Relaxed surfaces of Zr6Br12Fe (R-3)

Miller indices refer to the conventional cell with roughly a = 13.8 Å, c = 9.4 Å. A slab's termination, or an adsorbate's site, needn't be the most stable one. Unless it was free, the lattice is the bulk crystal's, which may come from another functional.

A (10-11) slab (24 Br, 2 Fe and 12 Zr atoms, net moment 3.9 μB), relaxed in r2SCAN+rVV10:
38
Lattice="8.5773 0 0 -2.5611 8.186 0 0 0 29.2459" pbc="T T F"
Br 2.626 6.29 7.475
Br 5.199 3.532 8.112
Br 7.796 0.653 8.591
Zr 5.065 6.142 8.587
Br -0.79 6.086 9.19
Br 1.761 3.314 9.733
Zr 2.051 5.956 10.12
Br 4.327 0.562 10.297
Zr 4.247 3.528 10.77
Fe 4.361 6.04 10.779
Zr 6.916 0.161 11.17
Br 6.892 3.106 11.469
Zr 6.574 5.834 11.7
Br 0.876 0.298 12.046
Br 0.846 5.763 12.58
Zr 3.576 5.523 13.131
Br 3.392 2.794 13.306
Br 6.009 0.054 13.682
Br 6.013 5.51 14.299
Br 0.004 2.676 14.947
Br 0.007 8.132 15.564
Br 2.624 5.392 15.94
Zr 2.44 2.663 16.115
Br 5.17 2.424 16.666
Br 5.14 7.888 17.2
Zr -0.558 2.352 17.546
Br -0.876 5.08 17.776
Zr -0.9 8.025 18.076
Fe 1.655 2.146 18.467
Zr 1.769 4.658 18.476
Br 1.689 7.624 18.949
Zr 3.965 2.23 19.126
Br 4.255 4.872 19.513
Br 6.806 2.1 20.056
Zr 0.951 2.044 20.659
Br -1.78 7.534 20.655
Br 0.817 4.655 21.134
Br 3.39 1.896 21.771

A (01-12) slab (36 Br, 3 Fe and 18 Zr atoms, net moment 5.6 μB), relaxed in r2SCAN+rVV10:
57
Lattice="8.5773 0 0 0 13.823 0 0 0 31.1853" pbc="T T F"
Br 7.756 13.277 7.509
Br 5.173 2.118 8.523
Br 4.33 12.179 8.865
Zr 7.617 1.43 9.407
Zr 6.88 11.901 9.69
Br 1.751 1.023 9.842
Br 0.811 11.113 10.214
Zr 4.597 0.447 10.603
Br 7.743 3.633 10.88
Fe 6.901 13.774 11.017
Br 5.979 10.103 11.59
Br 5.163 6.369 11.893
Zr 0.541 13.304 11.865
Br 4.29 2.684 12.237
Br 3.398 12.73 12.516
Zr 6.85 1.767 12.809
Br 2.574 9.026 12.903
Zr 6.117 12.561 13.129
Br 1.716 5.317 13.255
Br 0.861 1.572 13.527
Zr 5.029 8.307 13.767
Br 8.543 11.666 13.895
Zr 4.27 5.041 14.073
Br 7.764 7.943 14.242
Br 6.855 4.213 14.561
Zr 2.012 7.386 14.959
Br 5.967 0.579 15.054
Br 5.179 10.649 15.213
Fe 4.289 6.912 15.593
Br 3.398 3.174 15.973
Br 2.61 13.244 16.132
Zr 6.566 6.437 16.226
Br 1.723 9.61 16.624
Br 0.814 5.88 16.943
Zr 4.307 8.782 17.112
Br 0.035 2.157 17.291
Zr 3.549 5.516 17.418
Br 7.717 12.251 17.658
Br 6.861 8.506 17.931
Zr 2.46 1.262 18.056
Br 6.003 4.797 18.282
Zr 1.727 12.056 18.376
Br 5.179 1.093 18.669
Br 4.287 11.139 18.948
Zr 8.037 0.519 19.321
Br 3.415 7.454 19.293
Br 2.598 3.72 19.595
Fe 1.676 0.049 20.168
Br 0.834 10.19 20.305
Zr 3.98 13.376 20.582
Br 7.766 2.71 20.971
Br 6.827 12.8 21.344
Zr 1.698 1.922 21.495
Zr 0.96 12.393 21.778
Br 4.247 1.644 22.32
Br 3.405 11.705 22.662
Br 0.822 0.546 23.676

A (0001) slab (48 Br, 4 Fe and 24 Zr atoms, net moment 7.3 μB), relaxed in r2SCAN+rVV10:
76
Lattice="13.823 0 0 6.9115 11.9711 0 0 0 30.6834" pbc="T T F"
Br 14.347 2.162 7.549
Br 8.522 10.437 7.549
Br 18.6 11.343 7.549
Zr 1.89 0.564 9.271
Zr 12.39 1.355 9.271
Zr 6.455 10.053 9.271
Fe 0 0 10.478
Br 15.464 6.42 10.619
Br 11.651 7.34 10.619
Br 14.354 10.182 10.619
Br 10.147 0.96 10.654
Br 2.669 2.704 10.654
Br 12.782 3.709 10.668
Br 7.919 8.307 10.654
Br 18.043 9.215 10.668
Br 10.644 11.018 10.668
Zr 14.32 1.834 12.152
Zr 8.252 10.624 12.152
Zr 18.898 11.484 12.152
Zr 13.374 6.124 12.296
Zr 15.656 8.52 12.296
Zr 12.439 9.299 12.296
Br 14.873 4.279 13.73
Br 10.092 8.923 13.73
Br 16.504 10.741 13.73
Br 2.188 0.597 13.805
Br 12.212 1.596 13.805
Br 8.495 2.457 13.811
Br 4.791 3.386 13.811
Br 11.132 5.224 13.765
Br 7.448 6.129 13.811
Br 17.556 7.029 13.765
Fe 13.823 7.981 13.832
Br 6.335 9.778 13.805
Br 12.781 11.69 13.765
Zr 15.235 6.61 15.174
Zr 11.93 7.443 15.174
Zr 14.304 9.889 15.174
Zr 6.431 2.082 15.509
Zr 8.804 4.528 15.509
Zr 5.5 5.361 15.509
Br 7.954 0.281 16.918
Br 14.4 2.193 16.878
Fe 6.912 3.99 16.852
Br 3.178 4.942 16.918
Br 13.287 5.842 16.872
Br 9.603 6.747 16.918
Br 15.943 8.585 16.872
Br 12.239 9.514 16.872
Br 8.523 10.375 16.878
Br 18.547 11.374 16.878
Br 4.231 1.231 16.954
Br 10.642 3.048 16.954
Br 5.862 7.692 16.954
Zr 8.295 2.673 18.388
Zr 5.078 3.451 18.388
Zr 7.361 5.848 18.388
Zr 1.837 0.487 18.532
Zr 12.483 1.347 18.532
Zr 6.415 10.137 18.532
Br 10.09 0.953 20.015
Br 2.691 2.756 20.015
Br 12.816 3.664 20.029
Br 7.953 8.262 20.015
Br 18.065 9.267 20.029
Br 10.588 11.011 20.029
Br 6.381 1.789 20.065
Br 9.083 4.631 20.065
Br 5.271 5.551 20.065
Fe 0 0 20.206
Zr 14.28 1.918 21.413
Zr 8.345 10.616 21.413
Zr 18.845 11.407 21.413
Br 2.134 0.628 23.134
Br 12.212 1.534 23.134
Br 6.388 9.809 23.134

A (31-42) slab (48 Br, 4 Fe and 24 Zr atoms, net moment 8 μB), relaxed in r2SCAN+rVV10:
76
Lattice="8.5773 0 0 1.6672 22.3372 0 0 0 28.6454" pbc="T T F"
Br 8.55 8.599 7.545
Br 3.391 10.296 7.513
Br 6.901 11.984 7.513
Br 1.745 13.686 7.53
Zr 0.86 11.164 7.883
Br 9.298 19.734 10.096
Br 2.556 7.696 10.221
Zr 8.694 8.84 10.243
Br 6.034 9.46 10.25
Zr 3.199 10.362 10.238
Fe 0.943 10.992 10.247
Zr 7.22 12.122 10.21
Br 4.31 12.847 10.24
Zr 1.372 13.503 10.214
Br 7.594 14.783 10.183
Br 4.26 21.402 10.196
Br 2.546 16.263 10.254
Br 5.811 18.045 10.26
Zr 3.228 18.942 10.633
Zr 0.869 11.142 12.636
Zr 9.687 19.686 12.79
Br 1.752 5.04 12.927
Br 5.166 6.789 12.937
Br 8.563 8.593 12.919
Br 3.416 10.324 12.941
Br 1.701 13.769 12.947
Br 6.849 20.602 12.935
Zr 4.092 21.184 12.878
Br 1.673 22.325 12.934
Br 3.438 1.644 12.986
Br 6.822 3.382 13.029
Br 6.86 12.016 12.986
Br 5.088 15.476 13.013
Zr 2.649 16.617 13.005
Br 8.527 17.177 12.99
Zr 5.714 18.096 12.963
Fe 3.511 18.846 13.089
Zr 4.326 4.257 13.252
Zr 3.358 18.912 15.393
Fe 4.172 4.323 15.557
Zr 5.035 6.552 15.64
Br 2.595 7.692 15.632
Br 9.439 19.786 15.616
Br 6.011 0.843 15.712
Br 0.834 2.567 15.711
Zr 1.97 5.073 15.682
Br 7.734 5.992 15.656
Br 5.983 9.4 15.698
Br 9.4 11.153 15.66
Br 4.267 12.844 15.704
Br 7.698 14.576 15.727
Br 2.517 16.379 15.709
Br 5.932 18.128 15.718
Br 4.246 21.524 15.66
Zr 3.592 1.984 15.767
Zr 6.573 3.482 15.855
Zr 6.815 12.027 16.009
Zr 4.456 4.226 18.013
Br 3.424 1.766 18.45
Br 1.872 5.124 18.385
Br 5.138 6.906 18.392
Zr 6.312 9.666 18.432
Br 3.373 10.322 18.405
Zr 9.041 11.047 18.435
Fe 6.74 12.176 18.398
Zr 4.485 12.807 18.407
Br 1.649 13.708 18.395
Zr 7.567 14.328 18.403
Br 5.127 15.473 18.424
Br 6.963 3.435 18.549
Br 8.667 8.386 18.463
Zr 6.824 12.004 20.763
Br 5.938 9.482 21.116
Br 9.359 11.185 21.132
Br 4.293 12.873 21.133
Br 7.711 14.569 21.1

A (3-1-21) slab (36 Br, 3 Fe and 18 Zr atoms, net moment 5.7 μB), relaxed in r2SCAN+rVV10:
57
Lattice="8.5773 0 0 0.8939 14.8643 0 0 0 30.1079" pbc="T T F"
Br 8.703 12.305 7.439
Br 6.105 9.495 7.787
Zr 8.536 9.955 8.826
Br 5.254 13.046 8.962
Br 2.669 10.209 9.375
Br 8.652 7.478 9.769
Zr 7.787 13.154 9.895
Zr 5.515 10.619 10.205
Br 1.755 13.76 10.558
Fe 7.825 11.008 10.744
Br 5.215 8.149 11.264
Br 2.662 5.284 11.631
Zr 1.458 11.29 11.654
Br 8.652 2.555 11.857
Zr 7.698 8.852 12.054
Br 6.914 14.415 12.076
Br 4.303 11.681 12.441
Br 1.76 8.816 12.899
Zr 2.471 2.973 12.987
Zr 7.034 11.762 13.033
Br 7.77 6.072 13.153
Br 5.206 3.184 13.476
Br 2.606 0.413 13.765
Br 0.896 12.377 14.034
Zr 1.792 6.1 14.098
Zr 8.02 3.536 14.324
Br 6.849 9.526 14.614
Br 4.316 6.721 14.795
Fe 1.728 3.884 15.054
Br 7.716 1.046 15.313
Br 6.077 13.106 15.494
Zr 4.013 4.231 15.784
Zr 1.663 1.667 16.01
Br 3.453 10.254 16.074
Br 0.849 7.354 16.343
Br 6.827 4.583 16.632
Br 4.262 1.696 16.955
Zr 0.984 4.794 17.121
Zr 5.892 10.869 17.075
Br 2.589 13.815 17.209
Br 8.623 10.95 17.667
Br 6.013 8.216 18.032
Zr 5.228 13.779 18.054
Br 3.381 5.212 18.251
Br 0.793 2.483 18.477
Zr 2.891 11.342 18.454
Br 7.711 14.482 18.844
Fe 5.102 11.623 19.364
Br 2.594 8.871 19.55
Zr 7.412 12.013 19.902
Zr 5.139 9.477 20.213
Br 3.38 0.289 20.339
Br 1.68 12.423 20.733
Br 7.673 9.586 21.146
Zr 4.39 12.677 21.282
Br 6.821 13.136 22.321
Br 4.224 10.327 22.669

A (21-31) slab (36 Br, 3 Fe and 18 Zr atoms, net moment 5.5 μB), relaxed in r2SCAN+rVV10:
57
Lattice="8.5773 0 0 -0.8939 14.8643 0 0 0 29.419" pbc="T T F"
Br 5.914 1.888 7.475
Br 0.788 3.545 7.775
Br 4.292 5.263 8.145
Zr 6.835 4.369 8.242
Br 7.716 6.87 8.506
Br 8.515 0.511 9.935
Zr 6.084 1.616 10.188
Br 3.378 2.214 10.312
Zr 0.532 3.121 10.465
Fe 6.8 3.786 10.477
Zr 4.588 4.69 10.789
Br 1.739 5.556 10.926
Zr 7.588 6.087 11.211
Br 5.151 7.261 11.278
Br -0.024 8.872 11.564
Br 3.346 10.56 11.874
Br 6.866 12.207 12.149
Zr 0.832 11.371 12.37
Br 1.691 13.899 12.368
Br 5.993 0.92 12.748
Zr 6.916 3.566 12.98
Br 0.834 2.543 13.086
Br 4.286 4.236 13.514
Br 7.75 6.01 13.964
Br 2.565 7.603 14.171
Zr 0.09 8.701 14.374
Br 5.926 9.313 14.466
Zr 3.114 10.19 14.58
Fe 0.834 10.981 14.71
Zr 7.13 11.771 14.839
Br 4.318 12.648 14.953
Zr 1.578 13.26 15.045
Br 7.68 14.358 15.248
Br 3.389 1.088 15.455
Br 6.853 2.862 15.905
Br 1.727 4.554 16.333
Zr 4.222 3.531 16.439
Br 5.145 6.177 16.671
Zr 0.835 10.59 17.049
Br -0.024 8.063 17.051
Br 3.378 9.754 17.271
Br 6.898 11.401 17.545
Br 1.691 13.09 17.855
Br 5.094 14.701 18.141
Zr 3.551 1.01 18.208
Br 0.822 1.541 18.493
Zr 6.551 2.407 18.63
Fe 4.338 3.311 18.942
Zr 2.03 3.977 18.954
Br 7.761 4.883 19.107
Zr 5.054 5.481 19.231
Br 2.624 6.586 19.484
Br 3.423 0.227 20.913
Zr 4.303 2.728 21.177
Br 6.847 1.834 21.274
Br 1.773 3.552 21.644
Br 5.225 5.209 21.944

A (3-2-12) slab (48 Br, 4 Fe and 24 Zr atoms, net moment 7.9 μB), relaxed in r2SCAN+rVV10:
76
Lattice="10.159 0 0 -4.3247 15.6826 0 0 0 32.3433" pbc="T T F"
Br 2.228 13.688 7.501
Br 5.845 13.715 8.727
Br 8.039 1.236 8.916
Zr 3.57 12.463 9.502
Zr 1.658 15.255 9.666
Br 1.548 10.719 9.784
Br -0.588 13.869 10.046
Br 7.341 7.655 10.782
Zr 4.943 15.3 10.763
Br 5.153 10.756 11.005
Fe 3.011 14.086 11.123
Br 5.147 1.418 11.436
Zr 1.143 12.507 11.809
Br 0.761 7.639 12.081
Br -1.347 10.877 12.278
Br -3.64 13.987 12.459
Br 8.793 1.481 12.644
Zr -1.518 6.356 12.74
Zr 4.118 12.601 12.841
Zr 6.714 9.134 12.986
Zr 2.358 15.463 13.007
Br 6.594 4.691 13.064
Br 4.41 7.773 13.251
Br 2.223 10.812 13.682
Br 0.064 14.14 13.793
Br 2.27 1.554 14.026
Zr -0.177 9.229 14.157
Br 0.018 4.675 14.334
Fe -2.042 7.828 14.436
Br 5.856 11.064 14.73
Br 3.695 14.181 14.974
Zr 6.035 6.593 15.054
Br 5.995 1.618 15.181
Br 3.703 4.773 15.506
Br 1.411 7.88 15.861
Zr 3.697 0.351 15.991
Br -0.804 10.993 16.057
Zr 1.674 3.016 16.189
Zr -0.919 6.575 16.155
Br -2.766 14.281 16.287
Zr 7.217 9.239 16.352
Br 9.503 1.711 16.482
Br 7.21 4.818 16.838
Br 4.919 7.972 17.163
Zr 4.879 2.997 17.289
Br 2.894 11.092 17.369
Br 0.733 14.209 17.613
Fe 2.797 1.762 17.908
Br 0.737 4.915 18.009
Zr 0.931 0.362 18.187
Br -1.516 8.036 18.317
Br 6.525 11.133 18.551
Br 4.366 14.461 18.661
Br 6.504 1.818 19.093
Br 4.32 4.899 19.279
Zr 4.231 9.81 19.336
Zr 4.199 0.457 19.357
Zr 2.471 12.672 19.502
Zr 2.273 3.234 19.603
Br 2.12 8.11 19.7
Br 0.07 11.286 19.884
Br -2.223 14.396 20.065
Br -0.006 1.952 20.262
Zr 5.446 12.766 20.534
Br 5.767 8.172 20.908
Fe 3.578 11.187 21.221
Br 1.436 14.518 21.339
Br 3.573 1.936 21.561
Zr 1.646 9.973 21.58
Br -2.982 11.404 22.298
Br 5.041 14.554 22.56
Zr 4.931 10.018 22.678
Zr 3.019 12.81 22.841
Br 2.874 8.354 23.427
Br 0.744 11.559 23.616
Br 4.361 11.585 24.842

A (12-32) slab (48 Br, 4 Fe and 24 Zr atoms, net moment 7.9 μB), relaxed in r2SCAN+rVV10:
76
Lattice="10.159 0 0 4.3247 15.6826 0 0 0 31.8316" pbc="T T F"
Br 5.772 13.375 7.529
Br 9.397 12.332 8.2
Zr 7.902 14.577 8.74
Br 2.222 1.192 8.813
Br 5.83 0.197 9.442
Br 6.474 10.377 9.766
Zr 5.359 12.819 10.145
Br 13.82 14.89 10.28
Br 6.623 3.755 10.83
Zr 8.553 11.845 10.765
Fe 7.375 13.831 10.856
Zr 1.63 0.183 11.378
Br 10.215 2.736 11.538
Br 10.877 12.852 11.689
Zr 9.228 15.009 11.86
Zr 8.641 4.99 12.041
Br 7.299 7.311 12.003
Br 3.732 1.802 12.226
Br 4.363 11.868 12.547
Br 10.894 6.305 12.742
Br 7.263 0.753 13.026
Br 7.983 10.955 13.205
Zr 6.602 13.397 13.231
Zr 6.047 3.187 13.526
Br 4.386 5.322 13.488
Br 5.016 15.543 13.934
Zr 9.275 2.309 14.136
Br 11.729 9.885 14.082
Fe 8.117 4.419 14.213
Zr 6.674 6.324 14.471
Br 8.758 14.46 14.454
Br 5.107 8.842 14.773
Br 1.431 3.329 15.063
Zr 9.967 5.46 15.215
Br 12.391 13.423 15.257
Zr 3.673 11.155 15.378
Br 8.725 7.904 15.509
Br 4.921 2.276 15.872
Br 5.993 12.502 15.96
Br 2.189 6.873 16.322
Zr 7.241 3.622 16.453
Br 8.682 1.355 16.574
Zr 11.106 9.317 16.617
Br 9.483 11.448 16.769
Br 5.807 5.936 17.059
Br 2.155 0.317 17.378
Zr 4.24 8.453 17.361
Fe 12.956 10.358 17.618
Br 9.344 4.893 17.75
Zr 11.798 12.468 17.696
Br 10.222 14.917 17.897
Br 6.528 9.455 18.343
Zr 4.867 11.59 18.305
Zr 4.311 1.38 18.601
Br 2.931 3.822 18.627
Br 13.81 14.025 18.805
Br 10.179 8.472 19.089
Br 6.551 2.91 19.285
Br 7.181 12.975 19.606
Br 3.615 7.466 19.828
Zr 12.432 9.787 19.79
Zr 6.011 15.451 19.972
Br 10.196 1.926 20.143
Br 10.858 12.042 20.294
Zr 9.284 14.594 20.453
Fe 3.539 0.946 20.975
Br 4.29 11.022 21.002
Zr 2.36 2.933 21.067
Br 11.577 15.57 21.551
Zr 5.555 1.958 21.687
Br 4.44 4.4 22.066
Br 5.084 14.58 22.39
Br 8.691 13.585 23.019
Zr 3.011 0.2 23.092
Br 1.516 2.445 23.632
Br 5.142 1.402 24.303

A (11-20) slab (24 Br, 2 Fe and 12 Zr atoms, net moment 4 μB), relaxed in r2SCAN+rVV10:
38
Lattice="8.5773 0 0 3.4551 8.7732 0 0 0 29.372" pbc="T T F"
Br 2.581 4.028 7.51
Br 7.742 5.397 8.527
Br 8.571 1.673 9.053
Zr 10.275 5.838 9.359
Br 4.239 6.695 9.579
Zr 2.433 2.552 9.785
Br 5.095 3.034 10.166
Br 9.402 8.04 10.641
Zr 7.929 3.757 10.714
Fe 10.184 4.246 11.114
Br 2.562 0.714 11.738
Zr 3.913 5.143 11.786
Br 6.819 5.717 12.24
Zr 9.742 6.234 12.638
Br 7.705 2.069 12.821
Zr 1.676 2.894 13.092
Br 3.518 7.217 13.438
Br 4.27 3.334 13.885
Br 8.611 8.383 14.407
Br 9.438 4.776 14.965
Br 1.747 1.053 15.487
Br 5.953 5.943 15.934
Zr 4.341 1.493 16.28
Br 6.888 2.318 16.551
Zr 8.306 6.925 16.734
Br 11.23 7.443 17.132
Br 3.454 3.673 17.634
Zr 5.559 8.017 17.586
Fe 4.409 0.141 18.258
Zr 6.664 0.629 18.658
Br 8.647 5.119 18.731
Br 0.921 1.353 19.206
Zr 3.583 1.835 19.587
Br 5.233 6.465 19.793
Zr 7.774 7.322 20.013
Br 6.023 2.713 20.319
Br 10.306 7.762 20.845
Br 3.436 0.359 21.862

A (13-41) slab (48 Br, 4 Fe and 24 Zr atoms, net moment 8 μB), relaxed in r2SCAN+rVV10:
76
Lattice="10.159 0 0 3.57 16.3474 0 0 0 31.6391" pbc="T T F"
Br 10.826 11.12 7.48
Br 2.15 7.684 8.253
Zr 2.724 10.228 9.066
Br 8.7 8.439 9.228
Br 3.556 12.768 9.391
Zr 9.605 10.924 9.928
Br 4.973 9.336 10.186
Br 10.09 13.545 10.343
Br 1.348 1.507 10.647
Zr 10.972 7.884 10.595
Fe 11.536 10.156 10.939
Br 6.416 14.453 11.34
Zr 12.187 12.381 11.633
Br 2.846 6.648 11.827
Br 8.034 10.855 12.071
Zr 3.373 0.583 12.239
Br 12.985 15.169 12.349
Zr 3.243 9.28 12.419
Br 4.273 3.115 12.519
Br 9.393 7.405 12.813
Br 4.33 11.774 13.015
Zr 10.327 1.305 13.089
Zr 10.438 9.968 13.21
Br 9.295 16.072 13.208
Br 10.798 3.92 13.517
Br 5.705 8.232 13.768
Zr 5.249 14.487 13.797
Br 10.856 12.51 13.975
Fe 2.059 0.629 14.213
Br 7.175 4.758 14.471
Zr 2.78 2.782 14.787
Br 2.174 8.962 14.934
Br 7.245 13.148 14.981
Br 8.706 1.23 15.221
Zr 7.591 15.778 15.318
Zr 7.762 7.237 15.352
Br 3.612 5.546 15.503
Br 8.697 9.795 15.661
Br 3.522 14.134 15.978
Br 5.038 2.035 16.136
Zr 0.888 0.344 16.287
Zr 4.628 8.151 16.321
Br 10.103 6.351 16.418
Br 4.975 10.78 16.658
Br 10.045 14.966 16.705
Zr 5.869 4.799 16.852
Br 1.475 2.823 17.168
Fe 6.59 6.952 17.426
Br 11.522 11.418 17.664
Zr 6.97 9.441 17.842
Br 6.514 15.697 17.872
Br 8.01 3.661 18.122
Br 2.924 7.856 18.431
Zr 11.94 13.961 18.429
Zr 8.482 6.276 18.551
Br 7.889 12.154 18.624
Br 9.416 0.176 18.826
Br 4.377 4.466 19.12
Zr 8.976 14.648 19.22
Br 9.393 8.76 19.29
Zr 5.276 6.998 19.4
Br 4.185 13.073 19.568
Br 5.804 0.933 19.812
Zr 10.192 11.548 20.006
Br 5.803 9.476 20.299
Fe 10.843 13.773 20.7
Br 7.302 6.074 20.992
Zr 11.407 16.045 21.044
Br 12.288 10.384 21.296
Br 7.247 14.592 21.453
Zr 12.774 13.005 21.711
Br 8.664 11.161 22.248
Br 3.52 15.489 22.411
Zr 9.496 13.7 22.573
Br 10.07 16.244 23.386
Br 11.553 12.808 24.159

A (4-3-11) slab (48 Br, 4 Fe and 24 Zr atoms, net moment 8 μB), relaxed in r2SCAN+rVV10:
76
Lattice="10.159 0 0 3.57 16.3474 0 0 0 30.6979" pbc="T T F"
Br 4.354 0.795 7.476
Br 0.748 2.089 7.521
Br 4.981 14.678 7.508
Zr 2.857 2.278 9.244
Zr 7.04 15.222 9.224
Zr 0.291 0.073 9.264
Fe 2.291 0.412 10.479
Br 8.752 1.65 10.614
Br 5.1 2.862 10.597
Br 3.554 10.372 10.641
Br 10.068 11.627 10.603
Br 6.416 13.041 10.614
Br 12.977 14.246 10.581
Br 9.349 15.457 10.592
Br 1.512 4.087 10.668
Br 10.806 7.882 10.723
Zr 4.123 0.732 12.021
Zr 0.868 1.744 12.108
Zr 5.047 14.989 12.109
Zr 12.19 11.915 12.311
Zr 2.658 8.565 12.444
Zr 9.6 9.653 12.383
Br 5.769 5.067 13.519
Fe 11.483 10.12 13.63
Br 9.467 3.722 13.741
Br 4.274 12.582 13.702
Br 10.843 13.78 13.726
Br 7.192 15.066 13.737
Br 6.496 1.222 13.797
Br 2.96 2.488 13.798
Br 2.134 6.324 13.822
Br 4.989 8.83 13.763
Br 7.943 11.248 13.766
Br 8.7 7.523 13.859
Br 13.644 16.307 13.957
Zr 10.27 11.55 15.136
Zr 11.102 8.249 15.32
Zr 3.255 10.246 15.293
Zr 5.394 3.179 15.405
Zr 7.706 5.177 15.378
Zr 8.538 1.875 15.562
Br 8.735 13.465 16.741
Br 10.108 5.902 16.839
Br 0.706 2.177 16.932
Br 3.66 4.596 16.935
Br 6.516 7.101 16.875
Br 5.689 10.937 16.9
Br 12.312 12.204 16.901
Br 4.376 0.844 16.996
Br 9.341 9.703 16.956
Br 5.027 14.706 16.961
Br 11.536 15.992 16.972
Fe 7.326 3.306 17.068
Br 2.88 8.358 17.179
Zr 9.208 3.773 18.315
Zr 5.992 4.86 18.253
Zr 6.619 1.511 18.387
Zr 7.782 11.681 18.59
Zr 7.173 14.783 18.589
Zr 4.526 12.694 18.677
Br 8.002 5.544 19.975
Br 7.137 9.338 20.03
Br 2.233 0.384 20.084
Br 8.741 1.798 20.095
Br 5.096 3.053 20.057
Br 3.55 10.564 20.101
Br 10.057 11.775 20.083
Br 13.029 14.316 20.106
Br 9.402 15.527 20.117
Fe 6.359 13.013 20.219
Zr 8.358 13.352 21.433
Zr 5.792 11.147 21.454
Zr 5.18 14.551 21.474
Br 7.902 11.336 23.177
Br 4.295 12.63 23.222
Br 7.239 15.094 23.19

A (10-10) slab (36 Br, 3 Fe and 18 Zr atoms, net moment 5.5 μB), relaxed in r2SCAN+rVV10:
57
Lattice="9.429 0 0 0 13.823 0 0 0 30.3942" pbc="T T F"
Br 1.574 7.937 7.518
Br 1.552 4.2 8.472
Br 4.671 6.377 9.037
Zr 0.148 6.429 9.287
Br 7.943 8.492 9.688
Zr 2.926 8.309 9.856
Br 1.593 10.609 10.249
Br 7.889 4.796 10.594
Zr 2.988 5.013 10.646
Fe 1.579 6.784 11.065
Br 7.884 0.969 11.503
Br 4.682 9.032 11.76
Zr 0.278 8.829 11.867
Br 1.563 3.178 12.177
Br 7.879 11.117 12.408
Zr 0.149 5.561 12.593
Br 4.631 5.354 12.704
Zr 2.87 7.503 13.11
Br 1.589 13.302 13.079
Br 7.871 7.471 13.337
Zr 6.505 13.337 13.308
Br 4.767 1.526 13.523
Zr 9.279 1.379 13.819
Br 1.571 9.7 14.143
Br 7.897 3.735 14.2
Br 4.783 11.69 14.545
Zr 9.298 11.943 14.692
Br 1.589 5.875 14.944
Fe 7.857 0 15.197
Br 4.697 7.948 15.451
Zr 6.417 1.88 15.702
Br 1.503 2.133 15.85
Br 7.818 10.088 16.194
Br 4.715 4.123 16.251
Zr 6.436 12.444 16.575
Br 1.519 12.297 16.871
Zr 9.21 0.486 17.087
Br 7.844 6.352 17.058
Br 4.697 0.521 17.315
Zr 3.416 6.32 17.284
Br 1.655 8.469 17.691
Zr 6.137 8.262 17.801
Br 7.836 2.706 17.986
Br 4.723 10.645 18.217
Zr 6.008 4.994 18.527
Br 1.604 4.791 18.634
Br 7.831 12.854 18.892
Fe 4.707 7.039 19.33
Zr 3.298 8.81 19.748
Br 7.826 9.027 19.8
Br 4.693 3.214 20.145
Zr 3.36 5.514 20.539
Br 7.772 5.331 20.706
Zr 6.138 7.394 21.107
Br 1.615 7.446 21.358
Br 4.734 9.623 21.922
Br 4.712 5.886 22.876

A (02-21) slab (36 Br, 3 Fe and 18 Zr atoms, net moment 5.2 μB), relaxed in r2SCAN+rVV10:
57
Lattice="10.159 0 0 -0.7548 10.1309 0 0 0 32.1284" pbc="T T F"
Br 5.792 3.282 7.531
Br 9.411 2.071 7.865
Br 5.719 9.85 8.701
Zr 7.91 4.025 9.086
Zr 5.359 1.918 9.826
Br 6.554 6.183 9.871
Zr 8.545 0.787 10.132
Br -0.009 5.037 10.185
Br 3.651 3.831 10.609
Fe 7.365 2.64 10.847
Br 0.704 1.447 11.34
Br 4.345 0.249 11.795
Zr 5.938 4.409 11.976
Zr 9.207 3.431 12.197
Br 7.2 9.299 12.158
Br 0.741 7.978 12.555
Br 4.373 6.77 12.923
Zr 6.58 1.479 12.952
Br 8.034 5.655 13.337
Br 1.412 4.415 13.748
Zr 2.787 8.73 14.144
Br 4.984 3.285 14.297
Br 8.718 2.072 14.475
Zr 0.23 6.649 14.85
Br 2.213 0.828 14.854
Br 5.09 9.806 15.22
Zr 3.472 5.573 15.254
Br 8.703 8.586 15.655
Fe 2.162 7.423 16.064
Br 5.78 6.26 16.473
Br 9.394 5.04 16.908
Zr 0.853 9.273 16.875
Br 2.866 3.887 17.275
Zr 4.094 8.197 17.279
Br 6.52 2.643 17.653
Br 0.096 1.43 17.831
Zr 1.538 6.116 17.985
Br 3.668 0.301 18.38
Br 6.45 9.191 18.791
Zr 8.659 3.236 19.176
Br -0.048 8.076 19.205
Br 3.584 6.868 19.573
Zr 6.031 1.285 19.932
Br 7.284 5.547 19.971
Zr 9.301 0.306 20.153
Br 0.735 4.466 20.333
Br 4.376 3.268 20.788
Fe 7.873 2.075 21.281
Br 1.429 0.884 21.52
Br 4.333 9.809 21.943
Zr 6.693 3.928 21.996
Zr 9.88 2.797 22.302
Br 7.93 8.663 22.258
Zr 7.329 0.69 23.042
Br 8.765 4.997 23.427
Br 5.827 2.645 24.263
Br 9.447 1.433 24.597
